Relaxed structures: Pm-3m NbIr3(110) on Fm-3m Pd(110)

1 cell of NbIr3(110) on 2 of Pd(110), with [001] along [001]; the film is strained by +0.2% and +0.2% in the plane and +0.1% along its normal. The learned potential PET-MAD placed the film on the substrate, for up to three pairs of terminations. DFT then relaxed up to 6 Å on each side of the interface, with the rest of the substrate held and the rest of the film rigid, and the same atoms of each slab alone.

The interface (15 Ir, 5 Nb and 18 Pd atoms), relaxed in r2SCAN+rVV10:
38
Lattice="0 3.8972 0 -5.5115 0 0 0 0 38.4" pbc="T T F"
Pd -5.504 0 6.965
Pd -2.748 0 6.965
Pd -4.127 1.949 8.234
Pd -1.371 1.949 8.234
Pd -5.505 0.002 9.647
Pd -2.749 0.002 9.647
Pd -4.133 1.95 11.019
Pd -1.377 1.95 11.019
Pd -2.756 0 12.367
Pd 0 0 12.367
Pd -1.379 1.949 13.742
Pd -4.134 1.949 13.754
Pd -5.507 0 15.119
Pd -2.763 0 15.119
Pd -4.136 1.949 16.537
Pd -1.38 1.949 16.471
Pd -2.751 0 17.894
Pd -0.009 0 17.893
Nb -4.137 1.95 19.239
Ir -1.38 1.949 19.287
Ir -2.753 0 20.614
Ir -0.007 0 20.614
Ir -4.136 1.949 21.969
Nb -1.381 1.95 21.977
Ir -2.76 0.001 23.348
Ir -0.001 0 23.347
Nb -4.136 1.948 24.725
Ir -1.381 1.95 24.725
Ir -0.003 0 26.099
Ir -2.759 3.897 26.101
Ir -4.137 1.949 27.46
Nb -1.381 1.95 27.495
Ir -5.508 3.894 28.827
Ir -2.762 3.897 28.828
Ir -1.378 1.949 30.181
Nb -4.134 1.951 30.302
Ir -5.493 0 31.456
Ir -2.769 3.895 31.456

The strained slab of Pm-3m NbIr3(110) alone (15 Ir and 5 Nb atoms), relaxed in r2SCAN+rVV10:
20
Lattice="0 3.8972 0 -5.5115 0 0 0 0 25.6" pbc="T T F"
Nb -4.139 1.952 6.773
Ir -1.383 1.951 6.764
Ir -5.506 0.003 7.887
Ir -2.772 0.003 7.887
Ir -4.139 1.952 9.337
Nb -1.383 1.952 9.385
Ir -2.765 0.003 10.727
Ir -0.002 0.003 10.727
Nb -4.138 1.951 12.113
Ir -1.383 1.952 12.113
Ir -2.761 0.002 13.489
Ir -0.005 0.003 13.487
Ir -4.139 1.952 14.848
Nb -1.383 1.953 14.883
Ir -2.764 0.002 16.216
Ir -5.51 3.897 16.215
Ir -1.38 1.951 17.569
Nb -4.136 1.954 17.69
Ir -5.495 0.003 18.844
Ir -2.771 0.001 18.844

The interface (15 Ir, 5 Nb and 18 Pd atoms), relaxed in r2SCAN+rVV10:
38
Lattice="0 3.8972 0 -5.5115 0 0 0 0 38.4" pbc="T T F"
Pd -5.504 0 6.98
Pd -2.748 0 6.98
Pd -4.127 1.949 8.249
Pd -1.371 1.949 8.249
Pd -5.505 0.002 9.662
Pd -2.749 0.002 9.662
Pd -4.133 1.95 11.034
Pd -1.377 1.95 11.034
Pd -2.756 0 12.382
Pd 0 0 12.382
Pd -4.132 1.949 13.761
Pd -1.377 1.949 13.761
Pd -5.509 0.001 15.121
Pd -2.753 0.001 15.125
Pd -1.381 1.95 16.517
Pd -4.121 1.95 16.517
Pd -5.506 0.002 17.848
Pd -2.751 0.002 17.902
Ir -4.136 1.95 19.288
Ir -1.366 1.95 19.287
Ir -5.507 0.002 20.614
Nb -2.751 0.002 20.562
Ir -4.128 1.95 21.993
Ir -1.374 1.95 21.993
Nb -5.507 0.002 23.321
Ir -2.751 0.002 23.364
Ir -4.129 1.95 24.721
Ir -1.373 1.951 24.718
Ir -5.507 0.003 26.095
Nb -2.751 0.002 26.096
Ir -4.126 1.949 27.469
Ir -1.376 1.949 27.469
Nb -5.507 0.001 28.843
Ir -2.751 0.002 28.861
Ir -4.118 1.948 30.292
Ir -1.384 1.948 30.296
Ir -5.504 0.001 31.439
Nb -2.751 0 31.45

The strained slab of Pm-3m NbIr3(110) alone (15 Ir and 5 Nb atoms), relaxed in r2SCAN+rVV10:
20
Lattice="0 3.8972 0 -5.5115 0 0 0 0 25.6" pbc="T T F"
Ir -4.102 1.953 6.756
Ir -1.402 1.953 6.755
Nb -2.752 0.004 7.938
Ir -5.508 0.004 8.02
Ir -4.137 1.952 9.404
Ir -1.367 1.952 9.404
Nb -5.508 0.004 10.727
Ir -2.752 0.004 10.759
Ir -4.13 1.952 12.115
Ir -1.374 1.953 12.112
Ir -5.508 0.005 13.489
Nb -2.752 0.004 13.489
Ir -4.127 1.95 14.863
Ir -1.377 1.95 14.863
Nb -5.509 0.003 16.237
Ir -2.752 0.003 16.255
Ir -4.12 1.95 17.686
Ir -1.385 1.95 17.69
Ir -5.506 0.002 18.833
Nb -2.752 0.001 18.843
